Relaxed structures from a DFT study of gaseous CH3C≡CH; name: propyne

They can include metastable forms and fragments. An ion may have rearranged or come apart. Learned potentials proposed many of the starting structures.

The neutral form of the molecule with SMILES C#CC (3 C and 4 H atoms, singlet), relaxed in ωB97X-D3(BJ):
7
pbc="F F F"
C 1.547 -0.478 -0.529
C 0.459 -0.142 -0.157
C -0.869 0.269 0.297
H 2.515 -0.777 -0.861
H -0.843 0.554 1.351
H -1.225 1.124 -0.281
H -1.584 -0.548 0.18

The cation of the molecule with SMILES C#CC (3 C and 4 H atoms, charge +1, doublet), relaxed in ωB97X-D3(BJ):
7
pbc="F F F"
C 1.554 -0.468 -0.512
C 0.406 -0.135 -0.169
C -0.892 0.253 0.251
H 2.547 -0.757 -0.812
H -0.785 0.536 1.32
H -1.231 1.15 -0.278
H -1.6 -0.579 0.201

The neutral form of the molecule with SMILES [C]#CC (3 C and 3 H atoms, doublet), relaxed in ωB97X-D3(BJ):
6
pbc="F F F"
C 2.167 -0.071 0.023
C 0.966 -0.032 0.01
C -0.499 0.016 -0.005
H -0.891 -0.628 -0.794
H -0.899 -0.322 0.952
H -0.843 1.036 -0.186

The cation of the molecule with SMILES [C]#CC (3 C and 3 H atoms, charge +1, singlet), relaxed in ωB97X-D3(BJ):
6
pbc="F F F"
C 1.166 -0.721 -0.325
C 0.448 -0.118 0.641
C -0.432 0.164 -0.377
H -0.248 -0.155 -1.419
H 0.427 0.112 1.699
H -1.361 0.718 -0.219

The anion of the molecule with SMILES [C]#CC (3 C and 3 H atoms, charge -1, singlet), relaxed in ωB97X-D3(BJ):
6
pbc="F F F"
C 2.217 -0.119 0.04
C 0.983 -0.053 0.018
C -0.489 0.026 -0.009
H -0.923 -0.586 -0.812
H -0.94 -0.321 0.931
H -0.846 1.054 -0.168
